Relaxed surfaces of GaIn3As4Te4Zn4 (Cm)

Miller indices refer to the conventional cell with roughly a = 17.1 Å, b = 8.5 Å, c = 6.0 Å, beta = 90.1°. A slab's termination, or an adsorbate's site, needn't be the most stable one. Unless it was free, the lattice is the bulk crystal's, which may come from another functional.

A (100) slab (8 As, 2 Ga, 6 In, 8 Te and 8 Zn atoms), relaxed in r2SCAN+rVV10 with the first 16 atoms held:
32
Lattice="6.033 0 0 0 8.5007 0 0 0 29.3616" pbc="T T F"
In 3.024 2.166 11.321
In 3.024 6.335 11.321
As 4.603 4.25 11.451
As 4.463 0 11.555
Zn 5.863 0 13.526
Zn 5.87 4.25 13.516
Te 1.393 2.123 13.659
Te 1.393 6.377 13.659
Te 4.349 4.25 15.703
Te 4.486 0 15.804
Zn 2.85 2.076 15.869
Zn 2.85 6.425 15.869
As 1.415 2.027 17.811
As 1.415 6.473 17.811
Ga 0.032 0 18.002
In 0.014 4.25 17.997
Te 4.417 0 7.01
Te 4.625 4.25 7.152
Zn 3.212 2.165 7.772
Zn 3.212 6.336 7.772
As 1.371 2.217 9.28
As 1.371 6.284 9.28
In 5.976 0 9.405
Ga 6.021 4.25 9.438
In 3.004 2.09 19.92
In 3.004 6.411 19.92
As 4.591 0 19.954
As 4.471 4.25 20.082
Zn 0.278 0 21.599
Zn 0.261 4.25 21.621
Te 1.543 2.12 22.374
Te 1.543 6.381 22.374

A (010) slab (12 As, 3 Ga, 9 In, 12 Te and 12 Zn atoms), relaxed in r2SCAN+rVV10:
48
Lattice="6.033 0 0 -0.0466 17.0656 0 0 0 27.0948" pbc="T T F"
Te 1.436 5.167 6.973
As 1.137 9.642 7.08
In 2.565 7.505 7.636
Zn 2.802 10.881 8.042
Te 4.276 3.291 9.017
As 4.243 16.083 8.986
Zn 5.95 5.363 9.057
As 4.637 7.472 9.258
Ga 0.088 9.423 9.3
Te 4.689 11.8 9.388
In 5.692 1.051 9.779
Zn 5.602 14.38 9.817
Zn 3 3.2 11.322
As 1.475 9.622 11.334
Te 1.391 5.293 11.353
In 3.105 7.545 11.392
Zn 2.916 11.551 11.389
Te 1.495 13.839 11.432
In 3.123 16.215 11.387
As 1.554 1.214 11.544
Ga 0.144 1.025 13.547
Te 4.514 3.165 13.547
Zn 5.98 5.382 13.547
As 4.56 7.364 13.547
In 0.062 9.471 13.547
Te 4.412 11.811 13.547
Zn 5.919 14.041 13.547
As 4.653 16.101 13.547
As 1.554 1.214 15.551
Te 1.391 5.293 15.742
In 3.105 7.545 15.702
Zn 2.916 11.551 15.706
Te 1.495 13.839 15.663
In 3.123 16.215 15.708
Zn 3 3.2 15.773
As 1.475 9.622 15.761
In 5.692 1.051 17.316
Zn 5.602 14.38 17.278
Te 4.689 11.8 17.706
As 4.637 7.472 17.836
Ga 0.088 9.423 17.795
Zn 5.95 5.363 18.037
Te 4.276 3.291 18.078
As 4.243 16.083 18.109
Zn 2.802 10.881 19.053
In 2.565 7.505 19.458
As 1.137 9.642 20.015
Te 1.436 5.167 20.122

A (211) slab (20 As, 5 Ga, 15 In, 20 Te and 20 Zn atoms), relaxed in r2SCAN+rVV10 with the first 16 atoms held:
80
Lattice="10.424 0 0 3.4137 19.7182 0 0 0 23.1731" pbc="T T F"
Zn 6.976 1.57 11.428
Te 4.355 8.935 11.533
Te 11.334 11.295 11.53
Zn 3.551 11.457 11.477
As 7.727 13.742 11.547
Te 11.271 18.794 11.531
Te 4.336 1.58 11.575
As 0.968 3.939 11.645
Ga 3.422 4.127 11.589
As 7.802 6.52 11.559
Zn 6.992 8.798 11.56
In 10.352 13.974 11.578
Zn 3.483 18.651 11.569
In 10.401 6.357 11.745
In 6.83 16.193 11.705
As 4.216 16.346 11.709
As 0.779 3.831 7.009
As 11.154 11.221 7.016
As 4.412 1.392 7.095
Te 7.789 6.339 7.088
Te 4.27 8.744 7.112
Te 4.241 16.209 7.091
As 7.554 13.627 7.212
Te 11.129 18.804 7.159
Zn 10.32 5.922 7.747
In 3.251 3.623 7.804
Zn 6.738 8.578 7.809
In 10.088 13.457 7.796
Zn 6.742 15.789 7.805
Zn 13.599 18.445 7.796
Ga 6.642 1.382 7.919
In 3.151 11.225 7.852
Zn 3.672 0.436 9.217
Zn 10.498 10.273 9.167
In 10.472 2.927 9.349
Zn 3.504 7.58 9.385
Te 11.285 7.719 9.385
Ga 6.922 12.784 9.391
As 11.229 15.165 9.403
Zn 10.437 17.458 9.368
Te 7.793 17.579 9.391
Te 1.007 0.233 9.466
As 7.834 2.73 9.494
In 6.858 5.163 9.505
Te 7.836 10.213 9.471
In 3.413 15.033 9.549
As 4.241 5.27 9.575
As 4.465 12.627 9.574
Te 7.849 10.215 13.642
Zn 6.981 12.734 13.636
Te 0.935 0.335 13.683
Te 7.899 2.661 13.662
Zn 10.55 2.872 13.669
As 4.284 5.148 13.65
In 6.911 5.317 13.72
Te 4.323 12.649 13.715
Ga 3.386 15.189 13.728
As 7.777 17.681 13.677
Zn 3.587 0.28 13.822
As 11.223 7.787 13.795
Zn 10.495 10.121 13.822
As 11.354 15.057 13.75
In 3.427 7.611 13.958
In 10.378 17.489 13.979
Zn 3.288 3.697 15.251
Ga 10.086 6.286 15.271
Zn 10.342 13.537 15.274
In 6.557 16.119 15.317
Zn 6.776 1.049 15.388
Zn 3.317 10.89 15.378
In 6.631 8.479 15.48
In 13.455 18.334 15.48
Te 0.787 4.017 15.982
Te 7.821 13.713 15.965
As 4.059 15.989 15.976
Te 4.287 1.46 16.056
As 7.818 6.232 16.066
Te 11.255 11.267 16.053
As 4.18 8.805 16.175
As 11.028 18.693 16.223

A (21-1) slab (20 As, 5 Ga, 15 In, 20 Te and 20 Zn atoms), relaxed in r2SCAN+rVV10 with the first 16 atoms held:
80
Lattice="10.424 0 0 -3.4676 19.6802 0 0 0 23.1118" pbc="T T F"
Zn 7.013 0.299 11.436
Te 7.893 2.813 11.45
Zn 0.071 10.15 11.436
As 4.299 15.088 11.443
Te 4.378 0.404 11.541
As 0.98 5.192 11.541
In 6.881 7.565 11.51
Te 7.859 10.243 11.542
Zn 3.508 12.808 11.515
Zn 0.11 2.939 11.564
As 4.267 7.638 11.645
Te 0.868 12.685 11.597
In 0.001 17.382 11.551
As -2.598 17.624 11.598
Ga 3.434 5.335 11.675
In 6.923 15.178 11.66
As 4.185 0.538 6.998
Te 0.932 5.411 7.025
As -2.679 17.659 6.984
Te 7.774 2.926 7.059
As 4.444 7.813 7.055
As 7.585 10.158 7.057
Te 0.785 12.766 7.05
Te 4.272 15.312 7.214
Zn -0.18 3.197 7.744
Zn 3.452 5.754 7.744
Zn 6.849 15.59 7.732
In 6.602 0.47 7.808
Ga 6.725 8.035 7.833
In -0.388 10.31 7.785
Zn 3.232 13.018 7.78
In -0.204 17.905 7.753
Zn 3.599 1.459 9.183
Zn 7.07 11.266 9.177
Zn 6.997 4.143 9.299
As 7.797 6.438 9.319
In 3.55 8.731 9.328
Te 7.899 13.82 9.324
Zn 0.128 13.967 9.348
In 6.946 18.586 9.287
Te 0.943 1.607 9.435
Te 4.421 11.454 9.438
As 0.988 16.243 9.398
Te 4.354 4.03 9.477
In -0.001 6.536 9.471
As 0.941 8.969 9.525
Ga 3.437 16.384 9.512
As 4.325 18.672 9.551
As 4.311 3.963 13.538
Te 4.431 11.378 13.593
As 7.938 13.753 13.644
Te 0.888 1.576 13.708
In 0.002 6.346 13.712
As 7.82 6.523 13.706
Zn 3.578 8.831 13.661
Te 0.93 9.037 13.703
In 3.446 16.186 13.69
Zn 7.066 18.693 13.655
Te 4.417 18.859 13.673
Zn 3.555 1.659 13.773
Zn 7.085 11.47 13.815
As 0.82 16.246 13.761
In 6.929 4.078 13.875
Ga -0.035 13.946 13.883
Zn 6.838 0.874 15.347
In 3.109 5.394 15.311
Zn 6.812 8.014 15.26
Zn -0.223 10.729 15.322
In 6.707 15.262 15.33
Zn -0.097 17.864 15.253
Ga -0.373 3.215 15.359
In 3.088 13.069 15.401
Te 4.347 0.47 15.972
Te 4.311 7.83 16.016
Te 7.753 10.278 16.05
As 0.589 12.873 15.979
Te -2.59 17.727 16.013
As 7.789 2.936 16.08
As 0.641 5.29 16.083
As 4.239 15.297 16.082

A (010) slab (24 As, 6 Ga, 18 In, 24 Te and 24 Zn atoms), relaxed in r2SCAN+rVV10:
96
Lattice="12.066 0 0 -0.0466 17.0656 0 0 0 27.2866" pbc="T T F"
As 1.294 1.146 6.952
Te 1.402 5.298 7.066
As 1.16 9.671 7.137
Te 1.357 13.787 7.071
Zn 2.431 3.044 7.744
In 2.533 16.181 7.733
In 2.561 7.681 7.825
Zn 2.383 11.554 7.835
As 10.485 7.545 8.999
As 10.286 15.932 8.991
Te 10.338 3.281 9.144
In 11.928 0.923 9.211
Zn 11.787 5.52 9.219
Te 10.455 11.668 9.17
Zn 11.732 14.002 9.221
Te 4.522 3.242 9.34
Ga 11.967 9.452 9.281
Te 4.574 11.656 9.337
As 4.655 7.499 9.413
As 4.542 15.911 9.388
In 5.947 0.926 10.039
Zn 5.735 5.451 9.97
Ga 5.86 9.468 10.044
Zn 5.705 13.915 9.957
In 9.334 7.586 11.277
As 1.432 9.66 11.308
Zn 9.078 11.625 11.334
As 1.446 1.12 11.442
Zn 9.146 3.094 11.415
Te 1.431 5.26 11.38
Te 1.402 13.82 11.377
In 9.357 16.125 11.365
Zn 2.839 11.61 11.539
Zn 2.889 3.06 11.604
Te 7.628 5.286 11.642
In 3.018 7.6 11.616
As 7.652 9.648 11.569
Te 7.605 13.821 11.628
In 3.022 16.136 11.654
As 7.755 1.119 11.811
Ga 0.187 0.946 13.529
In 0.1 9.484 13.546
Te 4.597 3.13 13.642
Te 10.63 3.13 13.645
Zn 12.018 5.409 13.555
As 10.605 7.383 13.584
Te 10.457 11.78 13.635
Zn 12.007 13.959 13.565
As 10.741 16.032 13.615
Zn 5.985 5.409 13.732
As 4.572 7.383 13.703
In 6.133 9.484 13.74
Te 4.424 11.78 13.652
Zn 5.974 13.959 13.722
As 4.708 16.032 13.672
Ga 6.22 0.946 13.758
As 1.722 1.119 15.475
Te 1.595 5.286 15.644
In 9.055 16.136 15.632
Zn 8.922 3.06 15.683
In 9.051 7.6 15.67
As 1.619 9.648 15.717
Zn 8.872 11.61 15.747
Te 1.572 13.821 15.658
As 7.479 1.12 15.845
Zn 3.113 3.094 15.872
Te 7.464 5.26 15.907
Te 7.435 13.82 15.909
In 3.324 16.125 15.922
In 3.301 7.586 16.01
As 7.465 9.66 15.979
Zn 3.045 11.625 15.953
In 11.98 0.926 17.248
Ga 11.893 9.468 17.243
Zn 11.768 5.451 17.317
Zn 11.738 13.915 17.329
Te 10.555 3.242 17.947
As 10.688 7.499 17.874
Te 10.607 11.656 17.949
As 10.575 15.911 17.898
Ga 5.934 9.452 18.006
In 5.895 0.923 18.076
Te 4.305 3.281 18.142
Zn 5.754 5.52 18.068
Te 4.422 11.668 18.116
Zn 5.699 14.002 18.065
As 4.452 7.545 18.288
As 4.253 15.932 18.295
Zn 8.464 3.044 19.542
In 8.594 7.681 19.462
Zn 8.416 11.554 19.451
In 8.566 16.181 19.553
As 7.193 9.671 20.149
Te 7.435 5.298 20.221
Te 7.39 13.787 20.215
As 7.327 1.146 20.335
